Relaxed structures from a DFT study of Ti on Si's site at the C core of the Frank partial of vacancy type in SiC (P63mc)

They can include metastable forms and reference structures, such as a clean host or a free molecule. Learned potentials proposed many of the starting structures, and made any amorphous part.

The defect in the dipole's cell (C360Si359Ti, charge +2), relaxed in r2SCAN with forces of up to 0.14 eV/Å left:
720
Lattice="15.9459 -19.0004 0.0069 16.0182 19.0004 0.1043 0 0 12.3107" pbc="T T T"
C 15.9 -14.164 0.019
Si 17.693 -13.536 0.045
Si 15.937 -10.964 0.033
C 15.941 -9.072 0.037
Si 12.571 -3.358 0.046
Si 3.52 0.335 0.031
C 3.563 2.267 0.044
C 17.712 -11.622 0.051
Si 21.26 -10.86 0.075
C 21.257 -8.98 0.069
Si 19.477 -8.422 0.06
Si 24.803 -8.031 0.074
C 19.49 -6.538 0.068
Si 15.997 -5.933 0.051
Si 21.244 -5.856 0.076
C 16.048 -4.062 0.073
C 21.261 -3.993 0.089
Si 17.81 -3.436 0.09
C 17.88 -1.563 0.123
C 12.679 -1.514 0.101
Si 10.969 -0.881 0.117
Si 16.145 -0.936 0.116
Si 21.362 -0.91 0.14
C 10.944 0.923 0.133
C 16.111 0.929 0.143
Si 14.376 1.547 0.131
C 8.984 2.919 0.112
Si 5.355 2.984 0.086
C 14.279 3.405 0.118
C 19.482 3.423 0.136
Si 10.723 3.762 0.113
Si 21.239 3.989 0.138
Si 16.024 4.058 0.122
C 5.358 4.92 0.08
C 10.685 5.613 0.101
Si 7.104 5.77 0.09
C 21.267 5.849 0.103
C 16.002 5.93 0.107
Si 12.457 6.382 0.102
Si 17.765 6.573 0.106
C 7.124 7.668 0.08
C 12.469 8.256 0.09
C 17.766 8.467 0.089
Si 10.662 8.69 0.086
Si 15.992 9.082 0.088
C 10.667 10.567 0.072
Ti 8.952 0.921 0.214
Si 19.534 1.553 0.195
C 21.268 0.918 0.286
C 8.045 -3.388 1.331
Si 7.997 -5.285 1.428
C 25.255 0.463 1.359
C 16.76 -16.74 1.547
C 13.223 -14.039 1.532
C 9.727 -11.111 1.522
Si 13.283 -10.831 1.548
C 7.948 -8.406 1.493
Si 11.525 -8.174 1.528
C 11.543 -6.294 1.527
C 6.181 -5.683 1.488
Si 9.865 -3.1 1.543
C 2.645 -2.885 1.49
Si 4.475 -2.29 1.489
Si 24.23 -1.101 1.544
Si 0.749 0.336 1.517
Si 27.177 0.531 1.506
C 18.6 -14.176 1.588
Si 15.018 -13.483 1.555
Si 20.377 -13.467 1.611
C 15.039 -11.568 1.567
C 20.393 -11.556 1.611
Si 18.598 -10.975 1.594
C 18.601 -9.082 1.594
C 13.274 -8.941 1.551
C 23.928 -8.739 1.613
Si 16.834 -8.452 1.581
Si 22.123 -8.291 1.61
C 16.856 -6.565 1.59
C 22.125 -6.427 1.614
Si 18.621 -5.931 1.607
Si 13.359 -5.849 1.561
Si 23.873 -5.703 1.607
C 18.658 -4.06 1.625
C 13.42 -3.994 1.584
C 23.85 -3.884 1.602
Si 15.203 -3.425 1.611
Si 20.407 -3.399 1.634
Si 25.503 -2.971 1.601
C 29.113 -2.932 1.588
C 15.282 -1.557 1.643
Si 13.559 -0.925 1.646
C 4.427 -0.33 1.586
C 30.873 -0.301 1.595
C 6.314 2.378 1.635
C 27.354 2.519 1.59
Si 2.628 2.907 1.572
Si 29.172 3.027 1.617
Si 23.867 3.796 1.582
C 8.018 5.234 1.639
C 23.924 5.641 1.594
C 13.362 5.837 1.643
C 18.632 5.933 1.648
Si 25.745 5.993 1.614
Si 9.776 6.11 1.638
Si 15.121 6.538 1.644
Si 20.408 6.507 1.64
C 9.796 7.986 1.628
Si 7.982 8.389 1.619
C 15.122 8.424 1.63
C 20.414 8.39 1.622
Si 23.99 8.705 1.608
Si 13.331 8.946 1.627
Si 18.655 9.08 1.625
C 13.323 10.844 1.613
C 18.647 10.982 1.613
Si 11.515 11.304 1.609
Si 22.207 11.401 1.606
Si 16.864 11.638 1.612
C 11.502 13.217 1.599
C 16.853 13.564 1.601
Si 13.223 14.091 1.595
Si 18.651 14.182 1.601
Si 14.969 16.758 1.59
C 20.496 -1.54 1.671
C 10.005 -1.26 1.698
Si 18.739 -0.934 1.667
C 13.53 0.918 1.662
C 18.687 0.929 1.72
Si 11.785 1.5 1.674
Si 16.952 1.563 1.684
Si 8.03 3.341 1.661
C 11.656 3.312 1.654
C 16.884 3.438 1.663
C 22.081 3.36 1.682
Si 13.401 3.988 1.654
Si 18.633 4.057 1.67
Si 22.16 1.515 1.865
C 8.793 -0.308 1.961
Si 6.085 0.474 2.047
C 7.474 -0.762 2.166
Si 7.217 -2.617 2.841
Si 24.471 1.274 2.842
Si 8.858 -7.885 3.03
C 8.859 -5.991 2.99
Si 5.327 -4.959 3.03
C 5.37 -2.992 3.009
C 14.026 -16.689 3.052
Si 15.85 -16.087 3.082
C 15.901 -14.164 3.097
Si 17.693 -13.536 3.122
Si 12.372 -13.303 3.07
C 17.713 -11.622 3.128
C 12.381 -11.392 3.083
Si 15.937 -10.964 3.11
Si 10.635 -10.588 3.064
C 15.942 -9.072 3.114
C 21.257 -8.98 3.146
C 10.609 -8.699 3.062
Si 14.186 -8.375 3.095
Si 19.477 -8.421 3.137
C 14.213 -6.497 3.101
C 19.49 -6.538 3.145
C 24.806 -6.164 3.146
Si 15.997 -5.933 3.127
Si 10.689 -5.621 3.063
Si 26.527 -5.263 3.144
C 16.048 -4.061 3.147
C 10.752 -3.758 3.085
Si 12.586 -3.367 3.127
Si 22.998 -3.311 3.139
C 26.498 -3.335 3.139
Si 28.159 -2.331 3.122
C 23.158 -1.415 3.112
C 1.663 -0.313 3.063
C 28.051 -0.27 3.072
Si 3.459 0.326 3.112
Si 29.941 0.358 3.125
C 3.555 2.268 3.117
C 24.686 3.091 3.103
Si 26.532 3.32 3.133
Si 23.066 6.321 3.142
C 23.071 8.194 3.145
C 21.308 10.843 3.148
Si 14.179 11.556 3.15
C 14.154 13.497 3.137
C 19.541 13.514 3.14
Si 15.935 14.191 3.139
C 15.906 16.121 3.131
Si 17.723 16.757 3.14
Si 21.258 -10.86 3.152
Si 24.803 -8.032 3.152
Si 21.244 -5.857 3.153
C 21.261 -3.993 3.167
Si 17.81 -3.436 3.165
C 17.88 -1.563 3.197
C 12.731 -1.536 3.189
Si 11.04 -0.91 3.213
Si 16.144 -0.938 3.188
Si 21.362 -0.91 3.217
C 11.035 0.886 3.235
C 16.111 0.928 3.213
Si 14.376 1.546 3.203
C 8.961 2.849 3.206
Si 5.344 3.018 3.167
C 14.279 3.404 3.194
C 19.481 3.422 3.214
Si 10.73 3.749 3.197
Si 21.239 3.989 3.215
Si 16.025 4.057 3.198
C 5.352 4.934 3.151
C 26.593 5.24 3.153
C 10.678 5.6 3.181
Si 7.103 5.774 3.172
C 21.266 5.849 3.181
C 16.002 5.929 3.185
Si 12.456 6.378 3.181
Si 17.765 6.573 3.184
C 7.123 7.669 3.159
C 12.467 8.253 3.168
C 17.767 8.467 3.167
Si 10.661 8.689 3.164
Si 21.319 8.949 3.157
Si 15.992 9.082 3.166
C 10.667 10.567 3.15
C 15.979 10.986 3.153
Si 19.544 11.587 3.151
Si 9.243 1.014 3.332
Si 19.533 1.553 3.271
C 21.268 0.918 3.363
C 8.049 -3.395 4.423
C 25.254 0.463 4.437
Si 8.003 -5.284 4.514
Si 6.115 0.452 4.522
C 16.76 -16.741 4.625
C 13.224 -14.039 4.609
Si 15.018 -13.484 4.633
C 15.04 -11.569 4.644
C 9.727 -11.112 4.599
Si 13.284 -10.832 4.625
C 13.276 -8.942 4.629
C 7.949 -8.408 4.57
Si 11.527 -8.176 4.606
C 11.547 -6.298 4.604
Si 13.363 -5.854 4.64
C 6.184 -5.683 4.567
Si 9.863 -3.082 4.614
C 2.637 -2.888 4.568
Si 4.464 -2.29 4.569
Si 24.23 -1.101 4.621
C 4.389 -0.332 4.648
Si 0.749 0.336 4.604
Si 27.176 0.531 4.584
C 18.599 -14.176 4.666
Si 20.376 -13.469 4.695
C 20.393 -11.557 4.689
Si 18.598 -10.975 4.671
C 18.601 -9.083 4.672
C 23.929 -8.739 4.691
Si 16.834 -8.452 4.658
Si 22.123 -8.291 4.687
C 16.855 -6.565 4.667
C 22.125 -6.427 4.691
Si 18.62 -5.931 4.684
Si 23.873 -5.703 4.685
C 18.658 -4.06 4.702
C 13.43 -4.003 4.664
C 23.85 -3.884 4.68
Si 15.21 -3.428 4.689
Si 20.407 -3.399 4.711
Si 25.502 -2.971 4.679
C 29.112 -2.932 4.666
C 15.304 -1.562 4.726
C 20.496 -1.54 4.747
Si 13.587 -0.932 4.726
Si 18.739 -0.935 4.743
C 30.872 -0.302 4.676
C 13.566 0.913 4.747
C 6.285 2.406 4.715
C 27.354 2.518 4.667
Si 2.627 2.907 4.654
Si 29.172 3.027 4.694
Si 8.009 3.329 4.738
C 11.666 3.305 4.736
C 16.884 3.437 4.74
Si 23.867 3.796 4.66
Si 13.405 3.988 4.733
Si 18.633 4.056 4.748
C 8.017 5.224 4.715
C 23.924 5.641 4.672
C 13.363 5.836 4.721
C 18.632 5.932 4.726
Si 25.745 5.993 4.691
Si 9.771 6.105 4.718
Si 15.122 6.538 4.721
Si 20.408 6.506 4.717
C 9.796 7.983 4.705
Si 7.982 8.389 4.697
C 15.122 8.423 4.708
C 20.414 8.389 4.7
Si 23.99 8.704 4.685
Si 13.33 8.945 4.705
Si 18.655 9.08 4.704
C 13.323 10.843 4.691
C 18.647 10.982 4.692
Si 11.515 11.304 4.687
Si 22.208 11.401 4.685
Si 16.863 11.638 4.691
C 11.502 13.217 4.677
C 16.852 13.562 4.68
Si 13.223 14.091 4.673
Si 18.649 14.181 4.679
Si 14.969 16.758 4.67
C 10.019 -1.238 4.754
C 18.687 0.928 4.796
Si 11.835 1.494 4.764
Si 16.952 1.562 4.76
C 22.081 3.359 4.759
C 8.804 -0.206 4.869
Si 22.159 1.515 4.943
C 7.456 -0.709 5.149
Si 7.232 -2.519 5.896
Si 24.471 1.274 5.92
C 14.025 -16.689 6.13
Si 12.372 -13.304 6.147
Si 10.636 -10.59 6.141
C 10.611 -8.703 6.139
Si 8.861 -7.891 6.106
C 8.867 -6.004 6.066
Si 10.692 -5.621 6.135
Si 5.338 -4.941 6.104
C 5.383 -2.969 6.083
C 1.686 -0.308 6.145
C 28.05 -0.27 6.15
Si 15.85 -16.087 6.16
C 15.9 -14.164 6.174
Si 17.692 -13.536 6.2
C 17.712 -11.622 6.206
C 12.382 -11.393 6.16
Si 15.938 -10.965 6.188
Si 21.259 -10.86 6.229
C 15.942 -9.073 6.192
C 21.256 -8.98 6.224
Si 14.187 -8.377 6.173
Si 19.476 -8.421 6.215
Si 24.803 -8.031 6.229
C 14.215 -6.501 6.181
C 19.489 -6.537 6.223
C 24.806 -6.163 6.223
Si 15.998 -5.934 6.206
Si 21.244 -5.856 6.231
Si 26.527 -5.263 6.222
C 16.051 -4.064 6.227
C 21.26 -3.993 6.245
C 10.759 -3.757 6.152
Si 12.591 -3.369 6.201
Si 17.812 -3.437 6.245
Si 22.997 -3.31 6.217
C 26.497 -3.335 6.216
Si 28.158 -2.331 6.2
C 23.157 -1.415 6.19
Si 3.51 0.337 6.191
Si 29.939 0.358 6.203
C 3.555 2.269 6.198
Si 5.346 2.989 6.246
C 24.686 3.091 6.181
Si 26.532 3.32 6.211
C 5.351 4.924 6.232
C 26.593 5.24 6.231
Si 7.1 5.769 6.247
Si 23.066 6.321 6.22
C 7.123 7.667 6.236
C 23.072 8.194 6.223
C 12.467 8.252 6.246
C 17.767 8.466 6.245
Si 10.661 8.688 6.241
Si 21.32 8.95 6.235
Si 15.992 9.082 6.244
C 10.666 10.566 6.227
C 21.308 10.842 6.226
C 15.979 10.986 6.232
Si 14.179 11.556 6.227
Si 19.547 11.592 6.228
C 14.154 13.497 6.215
C 19.548 13.521 6.217
Si 15.935 14.193 6.217
C 15.907 16.124 6.21
Si 17.726 16.763 6.218
C 17.888 -1.564 6.277
C 12.741 -1.539 6.261
Si 11.049 -0.911 6.268
Si 16.155 -0.939 6.269
Si 21.361 -0.91 6.295
C 11.048 0.886 6.304
C 16.123 0.926 6.296
Si 14.393 1.545 6.286
Si 19.531 1.552 6.349
C 8.961 2.844 6.277
C 14.283 3.403 6.274
C 19.481 3.422 6.291
Si 10.727 3.745 6.272
Si 21.239 3.988 6.293
Si 16.027 4.057 6.277
C 10.678 5.598 6.258
C 21.266 5.849 6.259
C 16.003 5.929 6.263
Si 12.455 6.377 6.258
Si 17.766 6.573 6.261
C 21.266 0.918 6.44
Si 9.249 1.009 6.36
C 8.066 -3.421 7.466
C 25.255 0.463 7.515
C 7.949 -8.408 7.648
C 6.187 -5.682 7.642
Si 8.009 -5.295 7.579
C 2.643 -2.882 7.645
Si 4.473 -2.277 7.637
C 16.759 -16.74 7.703
C 18.599 -14.175 7.744
C 13.224 -14.039 7.688
Si 15.019 -13.484 7.711
C 15.04 -11.569 7.722
C 9.727 -11.112 7.677
Si 18.598 -10.974 7.749
Si 13.284 -10.832 7.704
C 18.601 -9.082 7.75
C 13.276 -8.943 7.707
Si 16.833 -8.452 7.736
Si 11.527 -8.177 7.682
C 16.855 -6.565 7.746
C 11.548 -6.299 7.679
Si 13.364 -5.856 7.717
C 13.431 -4.005 7.742
Si 9.873 -3.096 7.68
C 29.112 -2.931 7.744
Si 24.229 -1.101 7.699
C 4.427 -0.318 7.734
Si 0.749 0.336 7.674
Si 27.176 0.531 7.662
C 27.354 2.518 7.745
Si 2.627 2.908 7.729
Si 23.866 3.796 7.738
C 23.924 5.641 7.75
Si 14.969 16.759 7.747
Si 20.375 -13.465 7.766
C 20.392 -11.554 7.766
C 23.928 -8.738 7.768
Si 22.123 -8.291 7.765
C 22.125 -6.427 7.769
Si 18.62 -5.931 7.763
Si 23.873 -5.703 7.762
C 18.658 -4.06 7.782
C 23.85 -3.884 7.757
Si 15.211 -3.429 7.767
Si 20.407 -3.399 7.79
Si 25.502 -2.971 7.756
C 15.307 -1.563 7.804
C 20.496 -1.54 7.827
C 10.037 -1.251 7.81
Si 13.592 -0.932 7.799
Si 18.74 -0.935 7.825
C 30.872 -0.302 7.751
C 13.569 0.913 7.825
Si 11.839 1.493 7.832
Si 16.954 1.562 7.843
C 6.296 2.395 7.787
Si 29.173 3.027 7.772
Si 8.01 3.328 7.803
C 11.666 3.305 7.812
C 16.885 3.437 7.819
C 22.081 3.359 7.837
Si 13.406 3.988 7.81
Si 18.634 4.056 7.826
C 8.017 5.224 7.789
C 13.363 5.836 7.798
C 18.632 5.932 7.803
Si 25.745 5.993 7.769
Si 9.77 6.105 7.792
Si 15.122 6.538 7.799
Si 20.409 6.507 7.795
C 9.795 7.983 7.782
Si 7.982 8.39 7.772
C 15.122 8.423 7.785
C 20.414 8.39 7.778
Si 23.99 8.704 7.763
Si 13.33 8.945 7.782
Si 18.656 9.081 7.781
C 13.323 10.843 7.768
C 18.648 10.984 7.769
Si 11.515 11.304 7.764
Si 22.208 11.402 7.761
Si 16.864 11.639 7.768
C 11.502 13.217 7.754
C 16.854 13.565 7.757
Si 13.223 14.091 7.751
Si 18.653 14.186 7.755
C 8.832 -0.25 7.866
C 18.689 0.928 7.877
C 7.49 -0.761 8.037
Si 22.159 1.515 8.02
Si 6.116 0.475 8.165
Si 7.241 -2.584 8.909
Si 24.471 1.274 8.998
C 8.864 -5.998 9.146
C 14.026 -16.689 9.209
Si 15.851 -16.087 9.238
Si 12.372 -13.304 9.225
C 12.382 -11.393 9.238
Si 10.636 -10.589 9.219
C 10.611 -8.701 9.218
Si 8.86 -7.889 9.185
Si 10.693 -5.629 9.211
Si 5.337 -4.947 9.178
C 10.76 -3.766 9.225
C 5.388 -2.97 9.151
C 1.668 -0.311 9.22
C 28.052 -0.27 9.228
C 15.901 -14.164 9.253
Si 17.694 -13.536 9.278
C 17.713 -11.622 9.284
Si 15.938 -10.965 9.266
Si 21.258 -10.859 9.307
C 15.942 -9.072 9.27
C 21.256 -8.98 9.302
Si 14.187 -8.376 9.252
Si 19.476 -8.421 9.293
Si 24.803 -8.031 9.307
C 14.213 -6.498 9.261
C 19.489 -6.537 9.301
C 24.806 -6.163 9.301
Si 15.997 -5.933 9.285
Si 21.244 -5.856 9.309
Si 26.527 -5.263 9.3
C 16.048 -4.062 9.308
C 21.261 -3.993 9.323
Si 12.593 -3.372 9.278
Si 17.81 -3.436 9.324
Si 22.998 -3.311 9.295
C 26.498 -3.335 9.294
Si 28.159 -2.331 9.278
C 12.745 -1.542 9.335
C 23.158 -1.415 9.268
Si 11.064 -0.914 9.324
Si 3.471 0.329 9.262
Si 29.942 0.359 9.281
C 3.556 2.271 9.275
C 8.96 2.845 9.344
Si 5.345 3.025 9.313
C 24.686 3.091 9.258
Si 26.532 3.32 9.289
Si 10.729 3.749 9.345
C 5.351 4.94 9.306
C 26.593 5.24 9.309
C 10.677 5.6 9.334
Si 7.102 5.778 9.318
C 21.266 5.849 9.337
C 16.002 5.93 9.34
Si 23.066 6.321 9.298
Si 12.456 6.378 9.335
Si 17.766 6.574 9.339
C 7.123 7.672 9.311
C 23.072 8.194 9.301
C 12.467 8.253 9.323
C 17.767 8.467 9.323
Si 10.661 8.689 9.318
Si 21.32 8.95 9.313
Si 15.992 9.082 9.322
C 10.666 10.567 9.305
C 21.309 10.843 9.303
C 15.979 10.986 9.309
Si 14.179 11.557 9.304
Si 19.547 11.591 9.305
C 14.155 13.497 9.292
C 19.548 13.521 9.294
Si 15.936 14.193 9.294
C 15.907 16.123 9.287
Si 17.725 16.76 9.294
C 17.883 -1.564 9.359
Si 16.147 -0.939 9.352
Si 21.362 -0.91 9.373
C 11.045 0.879 9.371
C 16.117 0.927 9.379
Si 9.253 1.006 9.4
Si 14.384 1.546 9.368
Si 19.533 1.553 9.429
C 14.282 3.404 9.352
C 19.481 3.422 9.37
Si 21.239 3.989 9.371
Si 16.026 4.057 9.355
C 21.268 0.918 9.519
C 8.048 -3.385 10.548
Si 6.128 0.474 10.598
C 25.255 0.463 10.592
C 7.948 -8.407 10.726
C 6.183 -5.68 10.719
Si 7.999 -5.282 10.657
C 2.645 -2.885 10.721
Si 4.473 -2.281 10.715
C 8.792 -0.39 10.749
Si 27.176 0.531 10.739
C 16.762 -16.74 10.782
C 18.601 -14.176 10.823
C 13.224 -14.039 10.765
Si 15.018 -13.483 10.788
C 15.039 -11.568 10.8
C 20.394 -11.557 10.846
C 9.727 -11.111 10.755
Si 18.599 -10.975 10.828
Si 13.284 -10.832 10.781
C 18.601 -9.083 10.828
C 13.275 -8.942 10.785
C 23.928 -8.738 10.846
Si 16.834 -8.452 10.814
Si 22.123 -8.291 10.843
Si 11.526 -8.175 10.762
C 16.855 -6.565 10.824
C 22.125 -6.427 10.847
C 11.545 -6.295 10.761
Si 13.36 -5.852 10.798
Si 18.62 -5.931 10.84
Si 23.873 -5.703 10.84
C 13.423 -3.997 10.826
C 23.85 -3.884 10.835
Si 15.205 -3.426 10.848
Si 9.87 -3.122 10.751
Si 25.503 -2.971 10.834
C 29.113 -2.931 10.822
C 10.006 -1.272 10.841
Si 24.23 -1.101 10.777
C 4.409 -0.326 10.808
C 30.875 -0.301 10.832
Si 0.753 0.336 10.759
C 27.354 2.519 10.823
Si 2.63 2.907 10.809
Si 29.172 3.027 10.85
Si 23.867 3.796 10.815
C 23.924 5.641 10.827
Si 25.745 5.993 10.847
Si 23.99 8.704 10.841
C 13.323 10.844 10.846
C 18.648 10.984 10.846
Si 11.515 11.304 10.842
Si 22.208 11.402 10.839
Si 16.864 11.639 10.845
C 11.502 13.218 10.832
C 16.854 13.564 10.834
Si 13.223 14.091 10.828
Si 18.652 14.184 10.832
Si 14.97 16.759 10.825
Si 20.379 -13.469 10.852
C 18.658 -4.06 10.86
Si 20.407 -3.399 10.868
C 15.288 -1.559 10.888
C 20.496 -1.54 10.905
Si 13.57 -0.925 10.882
Si 18.739 -0.935 10.903
C 13.544 0.918 10.906
Si 11.804 1.5 10.915
Si 16.953 1.563 10.921
C 6.298 2.416 10.871
Si 8.022 3.347 10.877
C 11.66 3.311 10.889
C 16.884 3.438 10.897
C 22.081 3.359 10.915
Si 13.403 3.989 10.888
Si 18.634 4.057 10.904
C 8.017 5.239 10.859
C 13.363 5.837 10.876
C 18.632 5.932 10.881
Si 9.774 6.111 10.87
Si 15.122 6.538 10.876
Si 20.408 6.507 10.873
C 9.796 7.987 10.858
Si 7.982 8.389 10.85
C 15.122 8.424 10.863
C 20.414 8.39 10.855
Si 13.331 8.946 10.86
Si 18.655 9.081 10.858
C 18.688 0.929 10.955
Si 22.16 1.515 11.098
C 7.531 -0.678 11.303
Si 7.241 -2.567 12.036
Si 24.471 1.274 12.075
C 8.858 -5.992 12.221
C 5.388 -2.966 12.234
C 14.025 -16.689 12.286
Si 15.85 -16.086 12.315
Si 12.372 -13.303 12.303
C 12.381 -11.392 12.316
Si 10.635 -10.588 12.297
C 10.609 -8.699 12.295
Si 14.186 -8.376 12.33
Si 8.857 -7.887 12.262
C 14.213 -6.498 12.337
Si 10.686 -5.623 12.294
Si 5.336 -4.947 12.259
C 10.743 -3.755 12.312
C 23.159 -1.415 12.346
C 1.693 -0.308 12.302
C 28.05 -0.27 12.305
C 24.686 3.091 12.336
C 24.806 -6.163 12.379
Si 26.527 -5.263 12.377
Si 22.998 -3.311 12.372
C 26.498 -3.335 12.372
Si 28.159 -2.331 12.355
Si 29.939 0.358 12.358
Si 26.532 3.32 12.367
C 26.593 5.241 12.386
Si 23.066 6.321 12.376
C 23.072 8.194 12.379
Si 21.319 8.95 12.39
C 21.308 10.843 12.38
C 15.979 10.986 12.386
Si 14.179 11.557 12.382
Si 19.546 11.591 12.383
C 14.155 13.498 12.37
C 19.548 13.522 12.372
Si 15.937 14.193 12.371
C 15.91 16.124 12.365
Si 17.731 16.763 12.372
